Relaxed structures: amorphous Ba2P2O7 on GaN

The learned potential PET-MAD made the insulator by melting and quenching. DFT then relaxed each cell, the stacks only partly.

A periodic stack with two interfaces, and hydrogen caps where the channel is cut (Ba20Ga120H18N120O79P20), relaxed in r2SCAN:
377
Lattice="9.5674 5.5237 0 -9.5674 5.5237 0 0 0 51.5442" pbc="T T T"
Ga -4.701 2.782 0.036
Ga 4.765 2.771 0.037
Ga 6.394 5.493 0.042
Ga -1.339 2.889 0.103
Ga -3.218 5.545 0.075
Ga 1.549 8.018 0.053
N 3.107 1.825 0.472
N -3.06 1.876 0.532
N 1.575 9.996 0.515
N -1.57 4.713 0.613
N 3.287 7.344 0.611
N -3.229 7.373 0.63
N -1.609 10.079 0.609
N -4.793 4.599 0.703
N 1.656 4.617 0.665
N 4.787 4.609 0.685
N -0.1 7.351 0.743
N 0.029 1.747 0.793
Ga 3.171 1.842 2.541
Ga 1.583 10.105 2.537
Ga -3.164 1.843 2.563
Ga -4.785 4.605 2.624
Ga -1.585 4.633 2.584
Ga 1.599 4.611 2.593
Ga 4.78 4.607 2.607
Ga -3.18 7.375 2.578
Ga -0.025 7.363 2.619
Ga 3.201 7.359 2.589
Ga -1.591 10.11 2.556
Ga 0.007 1.824 2.668
N 0 0 3.237
N -4.784 2.762 3.237
N -1.595 2.762 3.237
N 1.595 2.762 3.237
N 4.784 2.762 3.237
N -6.378 5.524 3.237
N -3.189 5.524 3.237
N 0 5.524 3.237
N 3.189 5.524 3.237
N 6.378 5.524 3.237
N -1.595 8.286 3.237
N 1.595 8.286 3.237
Ga 0 0 5.194
Ga -4.784 2.762 5.194
Ga -1.595 2.762 5.194
Ga 1.595 2.762 5.194
Ga 4.784 2.762 5.194
Ga -6.378 5.524 5.194
Ga -3.189 5.524 5.194
Ga 0 5.524 5.194
Ga 3.189 5.524 5.194
Ga 6.378 5.524 5.194
Ga -1.595 8.286 5.194
Ga 1.595 8.286 5.194
N -3.189 1.841 5.835
N 0 1.841 5.835
N 3.189 1.841 5.835
N -7.973 4.603 5.835
N -4.784 4.603 5.835
N -1.595 4.603 5.835
N 1.595 4.603 5.835
N 4.784 4.603 5.835
N 7.973 4.603 5.835
N -3.189 7.365 5.835
N 0 7.365 5.835
N 3.189 7.365 5.835
Ga -3.189 1.841 7.792
Ga 0 1.841 7.792
Ga 3.189 1.841 7.792
Ga -7.973 4.603 7.792
Ga -4.784 4.603 7.792
Ga -1.595 4.603 7.792
Ga 1.595 4.603 7.792
Ga 4.784 4.603 7.792
Ga 7.973 4.603 7.792
Ga -3.189 7.365 7.792
Ga 0 7.365 7.792
Ga 3.189 7.365 7.792
N 0 0 8.432
N -4.784 2.762 8.432
N -1.595 2.762 8.432
N 1.595 2.762 8.432
N 4.784 2.762 8.432
N -6.378 5.524 8.432
N -3.189 5.524 8.432
N 0 5.524 8.432
N 3.189 5.524 8.432
N 6.378 5.524 8.432
N -1.595 8.286 8.432
N 1.595 8.286 8.432
Ga 0 0 10.389
Ga -4.784 2.762 10.389
Ga -1.595 2.762 10.389
Ga 1.595 2.762 10.389
Ga 4.784 2.762 10.389
Ga -6.378 5.524 10.389
Ga -3.189 5.524 10.389
Ga 0 5.524 10.389
Ga 3.189 5.524 10.389
Ga 6.378 5.524 10.389
Ga -1.595 8.286 10.389
Ga 1.595 8.286 10.389
N -3.189 1.841 11.029
N 0 1.841 11.029
N 3.189 1.841 11.029
N -7.973 4.603 11.029
N -4.784 4.603 11.029
N -1.595 4.603 11.029
N 1.595 4.603 11.029
N 4.784 4.603 11.029
N 7.973 4.603 11.029
N -3.189 7.365 11.029
N 0 7.365 11.029
N 3.189 7.365 11.029
H -3.189 1.841 12.049
H 0 1.841 12.049
H 3.189 1.841 12.049
H -7.973 4.603 12.049
H -1.595 4.603 12.049
H 4.784 4.603 12.049
H -3.189 7.365 12.049
H 0 7.365 12.049
H 3.189 7.365 12.049
H -3.189 1.841 16.009
H 0 1.841 16.009
H 3.189 1.841 16.009
H -7.973 4.603 16.009
H -1.595 4.603 16.009
H 4.784 4.603 16.009
H -3.189 7.365 16.009
H 0 7.365 16.009
H 3.189 7.365 16.009
N -3.189 1.841 17.029
N 0 1.841 17.029
N 3.189 1.841 17.029
N -7.973 4.603 17.029
N -4.784 4.603 17.029
N -1.595 4.603 17.029
N 1.595 4.603 17.029
N 4.784 4.603 17.029
N 7.973 4.603 17.029
N -3.189 7.365 17.029
N 0 7.365 17.029
N 3.189 7.365 17.029
Ga 0 0 17.669
Ga -4.784 2.762 17.669
Ga -1.595 2.762 17.669
Ga 1.595 2.762 17.669
Ga 4.784 2.762 17.669
Ga -6.378 5.524 17.669
Ga -3.189 5.524 17.669
Ga 0 5.524 17.669
Ga 3.189 5.524 17.669
Ga 6.378 5.524 17.669
Ga -1.595 8.286 17.669
Ga 1.595 8.286 17.669
N 0 0 19.626
N -4.784 2.762 19.626
N -1.595 2.762 19.626
N 1.595 2.762 19.626
N 4.784 2.762 19.626
N -6.378 5.524 19.626
N -3.189 5.524 19.626
N 0 5.524 19.626
N 3.189 5.524 19.626
N 6.378 5.524 19.626
N -1.595 8.286 19.626
N 1.595 8.286 19.626
Ga -3.189 1.841 20.266
Ga 0 1.841 20.266
Ga 3.189 1.841 20.266
Ga -7.973 4.603 20.266
Ga -4.784 4.603 20.266
Ga -1.595 4.603 20.266
Ga 1.595 4.603 20.266
Ga 4.784 4.603 20.266
Ga 7.973 4.603 20.266
Ga -3.189 7.365 20.266
Ga 0 7.365 20.266
Ga 3.189 7.365 20.266
N -3.189 1.841 22.223
N 0 1.841 22.223
N 3.189 1.841 22.223
N -7.973 4.603 22.223
N -4.784 4.603 22.223
N -1.595 4.603 22.223
N 1.595 4.603 22.223
N 4.784 4.603 22.223
N 7.973 4.603 22.223
N -3.189 7.365 22.223
N 0 7.365 22.223
N 3.189 7.365 22.223
Ga 0 0 22.863
Ga -4.784 2.762 22.863
Ga -1.595 2.762 22.863
Ga 1.595 2.762 22.863
Ga 4.784 2.762 22.863
Ga -6.378 5.524 22.863
Ga -3.189 5.524 22.863
Ga 0 5.524 22.863
Ga 3.189 5.524 22.863
Ga 6.378 5.524 22.863
Ga -1.595 8.286 22.863
Ga 1.595 8.286 22.863
N 0 0 24.82
N -4.784 2.762 24.82
N -1.595 2.762 24.82
N 1.595 2.762 24.82
N 4.784 2.762 24.82
N -6.378 5.524 24.82
N -3.189 5.524 24.82
N 0 5.524 24.82
N 3.189 5.524 24.82
N 6.378 5.524 24.82
N -1.595 8.286 24.82
N 1.595 8.286 24.82
Ga -4.781 4.601 25.436
Ga -1.588 4.61 25.441
Ga -3.183 7.371 25.422
Ga 0 1.84 25.457
Ga 1.599 4.588 25.472
Ga 4.782 4.61 25.497
Ga 7.97 4.604 25.499
Ga -6.373 7.351 25.463
Ga 0.016 7.387 25.522
Ga 3.18 7.38 25.502
Ga 6.362 7.369 25.45
Ga 1.575 10.12 25.457
N -3.167 7.391 27.337
N -3.243 1.874 27.365
N -0.036 1.869 27.409
N 1.612 4.53 27.439
N -4.743 4.636 27.351
N -1.565 4.64 27.404
N -6.342 7.318 27.411
N 1.476 10.175 27.355
N 4.77 4.617 27.522
N 7.925 4.61 27.504
N 0.048 7.417 27.492
N 3.181 7.384 27.461
Ga -1.639 2.788 27.933
Ga -3.179 5.553 27.925
Ga -6.427 5.44 28.032
Ga 0.039 5.548 27.99
Ga -4.766 8.253 28.01
Ga -0.045 0.042 28.073
Ga 1.614 2.655 28.069
Ga -4.849 2.857 28.104
Ga 3.151 5.547 28.069
Ga 6.359 5.6 28.094
Ga -1.595 8.262 28.055
Ga 1.772 8.474 28.329
O -6.519 4.153 29.355
O 1.853 1.799 29.738
O -1.944 2.817 29.771
O -3.194 5.77 29.798
O -4.509 7.945 29.839
O -0.063 0.161 29.943
O -4.437 2.65 29.933
O 0.272 5.46 29.865
O 2.797 5.683 29.917
O 6.485 6.046 29.948
O -1.974 8.012 29.958
O 1.314 7.738 30.093
P -3.108 2 30.417
P -3.267 7.225 30.426
P 1.485 6.243 30.505
P 0.892 1.136 30.796
O 0.123 2.187 31.53
Ba -5.481 4.741 31.622
O -7.903 5.69 31.694
O -3.018 2.205 31.908
O -3.37 7.02 31.897
Ba -1.106 4.462 31.967
O 1.37 6.1 31.998
Ba -0.226 9.118 32
O -0.92 6.953 33.556
O 4.053 8.518 33.814
Ba 6.349 6.795 34.309
O -1.744 9.199 34.284
O -0.512 1.414 34.502
O -0.665 3.966 34.508
O 1.621 2.916 34.551
O -6.005 5.319 34.727
Ba 1.454 6.239 34.737
P -1.633 7.702 34.713
O 1.743 9.046 34.659
P -6.33 3.841 34.788
P 0.156 2.728 34.89
O -2.973 7.097 35.158
Ba 3.98 2.358 35.536
O 4.533 5.396 35.894
O -0.666 7.592 35.942
O -3.452 3.16 36.107
Ba -0.222 10.335 36.162
O 3.579 8.822 36.308
O 0.054 2.645 36.525
O 6.794 5.776 36.931
O 0.962 4.984 36.996
P -4.597 3.119 37.09
Ba -1.854 5.323 37.058
P 5.301 5.655 37.206
O 2.371 2.929 37.533
P 0.995 3.533 37.528
O 4.784 7.187 37.701
O -4.46 4.151 38.172
O 4.888 4.788 38.364
O 0.499 10.465 38.66
O 0.197 3.491 38.814
O 1.939 8.444 39.395
O -0.612 8.426 39.471
Ba 2.421 5.774 39.611
O -2.248 6.522 39.583
P 0.73 9.284 39.565
Ba -0.863 1.511 40.108
O -3.293 2.208 40.439
P -1.168 7.191 40.434
O 0.012 6.306 40.766
O 2.718 3.414 40.928
Ba -4.264 4.542 40.882
Ba 5.355 3.622 41.037
O 1.668 1.114 41.149
O 0.63 9.891 41.065
O 4.461 6.111 41.221
P 5.73 6.88 41.633
O -1.736 7.904 41.647
P 1.818 2.66 41.893
O 0.386 3.15 41.926
P -7.946 5.274 41.983
O 6.826 5.813 41.961
O -6.585 4.687 42.063
O 5.454 7.887 42.754
O 2.469 2.365 43.209
O -8.769 5.469 43.219
O -3.499 5.798 43.209
Ba -0.498 5.594 43.489
O -3.962 8.31 43.481
Ba -1.479 9.566 43.797
P -3.679 6.992 44.202
O 0.64 7.916 44.253
Ba -4.492 3.825 44.867
O -2.339 7.182 44.993
O -1.788 3.793 45.062
O -4.768 6.586 45.235
Ba -7.624 6.581 45.294
O 2.5 9.349 45.328
O 0.68 4.126 45.54
P 1.186 8.574 45.522
P -0.652 3.527 46.05
O 0.129 9.621 46.046
O -0.454 2.001 46.305
O 1.365 7.522 46.661
O -0.974 4.183 47.428
O 4.957 4.391 47.642
Ba -3.09 7.129 47.616
O -4.607 4.592 47.66
Ba 1.46 5.285 47.849
Ba -1.677 1.844 48.534
Ba 0.568 9.169 48.609
P -4.724 4.514 49.149
P 4.909 4.489 49.128
O -1.507 8.06 49.592
O -0.136 0.29 49.722
O 4.968 3.04 49.728
O -4.479 3.071 49.704
O -6.121 5.002 49.673
O 3.566 5.121 49.654
O 6.076 5.364 49.709
O -3.615 5.448 49.763
O 1.267 6.695 50.18
O 0.026 3.454 50.291
Ga 0.141 5.586 51.412
Ga -1.613 8.238 51.386
Ga 1.408 2.817 51.532
Ga -6.401 5.439 51.524
Ga 3.207 5.513 51.499
Ga 9.531 5.515 51.494
